Relaxed structures from a DFT study of cyclo[C(CH3)(SiH)CHCHCHCH] adsorbed on Si-terminated HfSi(210) (axes b < c < a)

They can include metastable forms and reference structures, such as a clean host or a free molecule. Learned potentials proposed many of the starting structures, and made any amorphous part.

A slab (C6H8Hf24Si25), relaxed in rev-vdW-DF2 with the first 20 atoms held:
63
Lattice="11.48 0 0 -4.7718 9.3161 0 0 0 25" pbc="T T F"
Si 0.788 1.233 6
Si 4.815 4.577 6
Si -1.598 5.891 6
Si 2.429 9.235 6
Hf 9.566 1.217 6.156
Hf 3.223 2.393 6.156
Hf 7.18 5.875 6.156
Hf 0.837 7.051 6.156
Hf 6.514 2.595 6.669
Hf 0.172 3.771 6.669
Hf 4.129 7.253 6.669
Hf -2.214 8.428 6.669
Si 4.923 0.411 6.825
Si 8.95 3.754 6.825
Si 2.537 5.069 6.825
Si 6.564 8.412 6.825
Si 2.329 3.303 8.543
Si 7.395 4.618 8.543
Si -0.057 7.961 8.543
Si 5.009 9.276 8.543
Hf 0.733 1.113 8.761
Hf 4.683 4.621 8.751
Hf -1.647 5.768 8.764
Hf 2.301 9.279 8.751
Hf 4.032 1.335 9.232
Hf 1.651 5.997 9.205
Hf 9.176 2.489 9.257
Hf 6.79 7.141 9.253
Si -2.313 8.419 9.344
Si 6.447 2.533 9.352
Si 0.067 3.766 9.39
Si 4.075 7.186 9.381
Hf 2.242 3.315 11.195
Hf 7.377 4.534 11.192
Hf -0.158 8.045 11.171
Hf 4.999 9.201 11.194
Si 4.961 3.324 11.299
Si -2.526 6.737 11.33
Si 2.589 8.042 11.315
Si -0.155 2.084 11.356
Hf 1.597 0.092 11.624
Hf 6.732 1.262 11.627
Hf 4.343 5.905 11.731
Hf -0.794 4.749 11.768
Si 1.541 5.989 11.872
Si 3.999 1.198 12.054
Si 9.033 2.533 12.079
Si 6.667 7.21 12.073
Si 2.476 4.579 13.483
H 3.809 5.461 13.784
H -1.964 5.588 14.207
C -0.892 5.608 14.429
H -0.379 3.457 14.48
C -0.073 4.503 14.543
C -0.139 6.793 14.798
H -0.522 7.812 14.753
C 1.279 4.943 15.024
C 1.119 6.412 15.169
H 1.927 7.073 15.485
H 1.916 3.107 16.029
C 1.818 4.181 16.245
H 2.808 4.562 16.537
H 1.136 4.305 17.101

A slab (C6H8Hf24Si25), relaxed in rev-vdW-DF2 with the first 20 atoms held:
63
Lattice="11.48 0 0 -4.7718 9.3161 0 0 0 25" pbc="T T F"
Si 0.788 1.233 6
Si 4.815 4.577 6
Si -1.598 5.891 6
Si 2.429 9.235 6
Hf 9.566 1.217 6.156
Hf 3.223 2.393 6.156
Hf 7.18 5.875 6.156
Hf 0.837 7.051 6.156
Hf 6.514 2.595 6.669
Hf 0.172 3.771 6.669
Hf 4.129 7.253 6.669
Hf -2.214 8.428 6.669
Si 4.923 0.411 6.825
Si 8.95 3.754 6.825
Si 2.537 5.069 6.825
Si 6.564 8.412 6.825
Si 2.329 3.303 8.543
Si 7.395 4.618 8.543
Si -0.057 7.961 8.543
Si 5.009 9.276 8.543
Hf 0.733 1.113 8.761
Hf 4.683 4.621 8.752
Hf -1.647 5.767 8.764
Hf 2.301 9.279 8.751
Hf 4.032 1.335 9.232
Hf 1.65 5.997 9.206
Hf 9.176 2.489 9.257
Hf 6.79 7.141 9.253
Si -2.313 8.418 9.344
Si 6.447 2.533 9.352
Si 0.067 3.766 9.39
Si 4.075 7.185 9.382
Hf 2.242 3.313 11.193
Hf 7.377 4.533 11.192
Hf -0.158 8.044 11.171
Hf 4.999 9.2 11.194
Si 4.961 3.324 11.298
Si -2.526 6.736 11.331
Si 2.589 8.041 11.315
Si -0.155 2.083 11.354
Hf 1.597 0.091 11.625
Hf 6.731 1.261 11.627
Hf 4.342 5.904 11.732
Hf -0.793 4.748 11.769
Si 1.54 5.989 11.876
Si 3.999 1.197 12.054
Si 9.033 2.532 12.078
Si 6.666 7.208 12.073
Si 2.471 4.572 13.481
H 3.804 5.449 13.788
H -1.963 5.599 14.212
C -0.892 5.604 14.436
H -0.399 3.448 14.459
C -0.082 4.49 14.533
C -0.128 6.776 14.823
H -0.5 7.8 14.792
C 1.272 4.91 15.023
C 1.125 6.378 15.191
H 1.939 7.025 15.519
H 1.889 3.05 15.996
C 1.8 4.121 16.233
H 2.791 4.488 16.537
H 1.115 4.234 17.088

A slab (C6H8Hf24Si25), relaxed in rev-vdW-DF2 with the first 20 atoms held:
63
Lattice="11.48 0 0 -4.7718 9.3161 0 0 0 25" pbc="T T F"
Si 0.788 1.233 6
Si 4.815 4.577 6
Si -1.598 5.891 6
Si 2.429 9.235 6
Hf 9.566 1.217 6.156
Hf 3.223 2.393 6.156
Hf 7.18 5.875 6.156
Hf 0.837 7.051 6.156
Hf 6.514 2.595 6.669
Hf 0.172 3.771 6.669
Hf 4.129 7.253 6.669
Hf -2.214 8.428 6.669
Si 4.923 0.411 6.825
Si 8.95 3.754 6.825
Si 2.537 5.069 6.825
Si 6.564 8.412 6.825
Si 2.329 3.303 8.543
Si 7.395 4.618 8.543
Si -0.057 7.961 8.543
Si 5.009 9.276 8.543
Hf 0.732 1.113 8.757
Hf 4.683 4.602 8.753
Hf -1.652 5.766 8.754
Hf 2.297 9.273 8.76
Hf 4.028 1.351 9.239
Hf 1.648 6.006 9.235
Hf 6.796 7.14 9.244
Hf 9.175 2.488 9.254
Si 0.076 3.762 9.344
Si -2.314 8.428 9.347
Si 6.452 2.528 9.383
Si 4.091 7.166 9.355
Hf 2.235 3.329 11.17
Hf 7.368 4.533 11.194
Hf -0.17 7.992 11.242
Si 2.595 7.959 11.191
Hf 4.988 9.185 11.178
Si -0.156 2.073 11.347
Si -2.542 6.729 11.346
Si 4.949 3.334 11.369
Hf 1.59 0.089 11.625
Hf -0.818 4.727 11.611
Hf 6.747 1.203 11.717
Hf 4.331 5.922 11.75
Si 3.949 1.233 12.043
Si 1.582 5.806 11.995
Si 6.673 7.21 12.038
Si 9.037 2.546 12.079
Si 1.36 8.285 13.381
H 6.772 0.459 13.616
H 4.565 8.114 14.212
H 5.146 5.513 14.288
C 4.152 5.952 14.437
C 3.859 7.302 14.389
C 2.466 7.526 14.87
C 2.987 5.248 14.954
H 2.923 4.167 15.072
C 2.003 6.152 15.213
H 1.003 5.933 15.587
H 7.546 0.208 15.726
C 2.372 8.546 16.025
H 1.327 8.685 16.34
H 2.947 8.18 16.89

A slab (C6H8Hf24Si25), relaxed in rev-vdW-DF2 with the first 20 atoms held:
63
Lattice="11.48 0 0 -4.7718 9.3161 0 0 0 25" pbc="T T F"
Si 0.788 1.233 6
Si 4.815 4.577 6
Si -1.598 5.891 6
Si 2.429 9.235 6
Hf 9.566 1.217 6.156
Hf 3.223 2.393 6.156
Hf 7.18 5.875 6.156
Hf 0.837 7.051 6.156
Hf 6.514 2.595 6.669
Hf 0.172 3.771 6.669
Hf 4.129 7.253 6.669
Hf -2.214 8.428 6.669
Si 4.923 0.411 6.825
Si 8.95 3.754 6.825
Si 2.537 5.069 6.825
Si 6.564 8.412 6.825
Si 2.329 3.303 8.543
Si 7.395 4.618 8.543
Si -0.057 7.961 8.543
Si 5.009 9.276 8.543
Hf 2.299 9.271 8.748
Hf 0.75 1.101 8.761
Hf 4.682 4.61 8.753
Hf -1.65 5.772 8.767
Hf 4.029 1.34 9.232
Hf 9.177 2.495 9.247
Hf 1.639 6.008 9.232
Hf 6.787 7.144 9.243
Si 4.058 7.184 9.346
Si 6.449 2.525 9.351
Si 0.086 3.772 9.365
Si -2.313 8.427 9.403
Si -0.195 2.02 11.196
Hf 2.246 3.313 11.218
Hf 7.368 4.528 11.185
Hf -0.138 7.984 11.184
Hf 4.96 9.166 11.179
Si 4.961 3.31 11.345
Si -2.557 6.756 11.347
Si 2.56 7.983 11.338
Hf 6.74 1.235 11.614
Hf 4.326 5.893 11.619
Hf -0.825 4.747 11.661
Hf 1.57 0.113 11.799
Si 4.038 1.161 12.013
Si 6.625 7.168 12.036
Si 9.022 2.534 12.072
Si 1.584 5.899 12.056
H 2.12 3.189 13.234
Si 0.527 3.223 13.32
H 10.89 0.199 14.072
H -2.966 8.337 14.214
C 0.349 0.68 14.339
C 1.599 0.076 14.431
C 0.417 2.033 14.941
C 2.487 0.98 15.136
H 9.779 2.452 15.227
H 3.539 0.783 15.332
C 1.793 2.106 15.481
C -0.762 2.478 15.801
H 2.194 2.98 15.993
H -0.618 3.506 16.164
H -0.865 1.812 16.672

A slab (C6H8Hf24Si25), relaxed in rev-vdW-DF2 with the first 20 atoms held:
63
Lattice="11.48 0 0 -4.7718 9.3161 0 0 0 25" pbc="T T F"
Si 0.788 1.233 6
Si 4.815 4.577 6
Si -1.598 5.891 6
Si 2.429 9.235 6
Hf 9.566 1.217 6.156
Hf 3.223 2.393 6.156
Hf 7.18 5.875 6.156
Hf 0.837 7.051 6.156
Hf 6.514 2.595 6.669
Hf 0.172 3.771 6.669
Hf 4.129 7.253 6.669
Hf -2.214 8.428 6.669
Si 4.923 0.411 6.825
Si 8.95 3.754 6.825
Si 2.537 5.069 6.825
Si 6.564 8.412 6.825
Si 2.329 3.303 8.543
Si 7.395 4.618 8.543
Si -0.057 7.961 8.543
Si 5.009 9.276 8.543
Hf 4.685 4.601 8.744
Hf 0.729 1.107 8.755
Hf -1.64 5.76 8.754
Hf 2.298 9.274 8.751
Hf 4.022 1.347 9.229
Hf 6.806 7.138 9.225
Hf 9.171 2.478 9.255
Si 0.076 3.75 9.342
Hf 1.674 5.995 9.264
Si -2.311 8.422 9.338
Si 6.444 2.533 9.364
Si 4.106 7.154 9.372
Hf 2.208 3.266 11.149
Si 2.556 7.997 11.131
Hf 7.36 4.523 11.19
Hf 4.967 9.156 11.22
Si 4.922 3.354 11.348
Si -2.535 6.717 11.326
Hf -0.175 7.987 11.251
Si -0.183 2.039 11.361
Hf 1.577 0.065 11.616
Hf -0.863 4.679 11.601
Hf 6.725 1.236 11.675
Hf 4.267 5.954 11.88
Si 3.932 1.232 12.02
Si 6.708 7.181 11.987
Si 9.013 2.53 12.081
Si 1.503 5.763 12.059
Si 1.421 8.392 13.325
H 6.774 0.536 13.63
C 2.479 5.844 13.903
C 4.176 7.448 13.995
C 3.81 5.168 14.13
H 4.707 8.39 14.171
C 4.764 6.184 14.298
C 2.686 7.318 14.326
H 3.928 4.121 14.402
H 1.663 5.32 14.425
H 5.81 6.009 14.543
C 2.449 7.524 15.835
H 1.393 7.343 16.097
H 2.701 8.554 16.134
H 3.077 6.836 16.423
